Relaxed crystal structures

SrMn(CO3)2 (P63/mmc), relaxed in r2SCAN+U:
{"group": "P6_3/mmc", "cell": {"a": 5.135, "c": 11.909}, "sites": [["Sr", "2b", 0, 0, 0.25], ["Mn", "2c", "1/3", "2/3", 0.25], ["C", "4f", "1/3", "2/3", 0.6377], ["O", "12k", 0.4779, 0.9558, 0.6391]]}

SrMn(CO3)2 (P21/m), relaxed in r2SCAN+U:
{"group": "P2_1/m", "cell": {"a": 7.521, "b": 5.04, "c": 6.334, "beta": 106.77}, "sites": [["Sr", "2e", 0.1451, 0.25, 0.2863], ["Mn", "2e", 0.618, 0.25, 0.1939], ["C", "2e", 0.1091, 0.25, 0.748], ["C", "2e", 0.6129, 0.25, 0.7486], ["O", "2e", 0.9976, 0.25, 0.8659], ["O", "4f", 0.1607, 0.47, 0.6798], ["O", "2e", 0.6223, 0.25, 0.5539], ["O", "4f", 0.6127, 0.4687, 0.8576]]}

SrMn(CO3)2 (P21), relaxed in r2SCAN+U:
{"group": "P2_1", "cell": {"a": 8.356, "b": 4.968, "c": 22.829, "beta": 96.56}, "sites": [["Sr", "2a", 0.1029, 0.25, 0.0688], ["Sr", "2a", 0.6046, 0.7506, 0.0664], ["Sr", "2a", 0.4768, 0.2573, 0.2055], ["Sr", "2a", 0.9868, 0.7384, 0.2044], ["Mn", "2a", 0.1922, 0.2511, 0.3344], ["Mn", "2a", 0.6947, 0.7369, 0.3311], ["Mn", "2a", 0.8964, 0.2459, 0.4437], ["Mn", "2a", 0.3992, 0.7437, 0.4446], ["C", "2a", 0.2485, 0.7505, 0.0219], ["C", "2a", 0.7773, 0.2492, 0.1162], ["C", "2a", 0.3057, 0.7541, 0.1546], ["C", "2a", 0.8379, 0.2281, 0.2647], ["C", "2a", 0.3395, 0.7537, 0.2841], ["C", "2a", 0.5471, 0.2395, 0.3886], ["C", "2a", 0.0435, 0.7511, 0.3875], ["C", "2a", 0.248, 0.2447, 0.501], ["O", "2a", 0.0955, 0.7507, 0.025], ["O", "2a", 0.3256, 0.974, 0.022], ["O", "2a", 0.3251, 0.5266, 0.0216], ["O", "2a", 0.6225, 0.2525, 0.1115], ["O", "2a", 0.856, 0.4716, 0.116], ["O", "2a", 0.8535, 0.0242, 0.1183], ["O", "2a", 0.46, 0.7573, 0.1571], ["O", "2a", 0.2268, 0.9752, 0.1552], ["O", "2a", 0.2304, 0.5283, 0.1547], ["O", "2a", 0.79, 0.4745, 0.2617], ["O", "2a", 0.9884, 0.1723, 0.2655], ["O", "2a", 0.7334, 0.0365, 0.262], ["O", "2a", 0.3354, 0.0122, 0.2828], ["O", "2a", 0.4734, 0.6289, 0.2831], ["O", "2a", 0.2087, 0.6175, 0.2836], ["O", "2a", 0.5475, 0.9804, 0.3893], ["O", "2a", 0.6807, 0.3671, 0.3853], ["O", "2a", 0.4156, 0.371, 0.3912], ["O", "2a", 0.0389, 0.4916, 0.3867], ["O", "2a", 0.1778, 0.8787, 0.3916], ["O", "2a", 0.9108, 0.887, 0.3836], ["O", "2a", 0.2494, 0.5042, 0.5001], ["O", "2a", 0.3799, 0.1107, 0.5017], ["O", "2a", 0.1134, 0.1179, 0.5015]]}

SrMn(CO3)2 (P21), relaxed in r2SCAN+U:
{"group": "P2_1", "cell": {"a": 4.932, "b": 8.349, "c": 5.827, "beta": 89.82}, "sites": [["Sr", "2a", 0.2703, 0.084, -0.0014], ["Mn", "2a", 0.2778, 0.4155, 0.5167], ["C", "2a", 0.2252, 0.7472, 0.21], ["C", "2a", 0.7863, 0.2568, 0.3175], ["O", "2a", 0.4643, 0.8103, 0.1981], ["O", "2a", 0.0161, 0.8389, 0.1969], ["O", "2a", 0.1983, 0.5945, 0.2197], ["O", "2a", 0.0469, 0.2493, 0.3208], ["O", "2a", 0.6642, 0.3921, 0.3345], ["O", "2a", 0.647, 0.1277, 0.2951]]}

SrMn(CO3)2 (P312), relaxed in r2SCAN+U:
{"group": "P312", "cell": {"a": 4.927, "c": 5.87}, "sites": [["Sr", "1c", "1/3", "2/3", 0], ["Mn", "1f", "2/3", "1/3", 0.5], ["C", "2g", 0, 0, 0.2668], ["O", "6l", 0.2811, 0.046, 0.2639]]}

SrMn(CO3)2 (P21/c), relaxed in r2SCAN+U:
{"group": "P2_1/c", "cell": {"a": 8.855, "b": 4.899, "c": 6.282, "beta": 116.19}, "sites": [["Sr", "2a", 0, 0, 0], ["Mn", "2d", 0.5, 0, 0.5], ["C", "4e", 0.2724, 0.5185, 0.261], ["O", "4e", 0.2819, 0.7808, 0.2819], ["O", "4e", 0.3921, 0.3764, 0.2548], ["O", "4e", 0.1358, 0.4042, 0.2403]]}

SrCO3 (R-3c), relaxed in r2SCAN+U:
{"group": "R-3c", "cell": {"a": 5.206, "c": 18.417}, "sites": [["Sr", "6b", 0, 0, 0], ["C", "6a", 0, 0, 0.25], ["O", "18e", 0.2473, 0, 0.25]]}

SrMn(CO3)2 (P-1), relaxed in r2SCAN+U:
{"group": "P-1", "cell": {"a": 7.868, "b": 4.955, "c": 6.487, "alpha": 86.67, "beta": 108.76, "gamma": 90.9}, "sites": [["Sr", "2i", 0.162, 0.2866, 0.2645], ["Mn", "2i", 0.3714, 0.7013, 0.7743], ["C", "2i", 0.1276, 0.1824, 0.7509], ["C", "2i", 0.3864, 0.7859, 0.2433], ["O", "2i", 0.0286, 0.2733, 0.8537], ["O", "2i", 0.1327, 0.9255, 0.7278], ["O", "2i", 0.219, 0.3418, 0.6636], ["O", "2i", 0.3483, 0.7296, 0.4178], ["O", "2i", 0.3922, 0.5909, 0.1197], ["O", "2i", 0.4072, 0.0303, 0.1805]]}
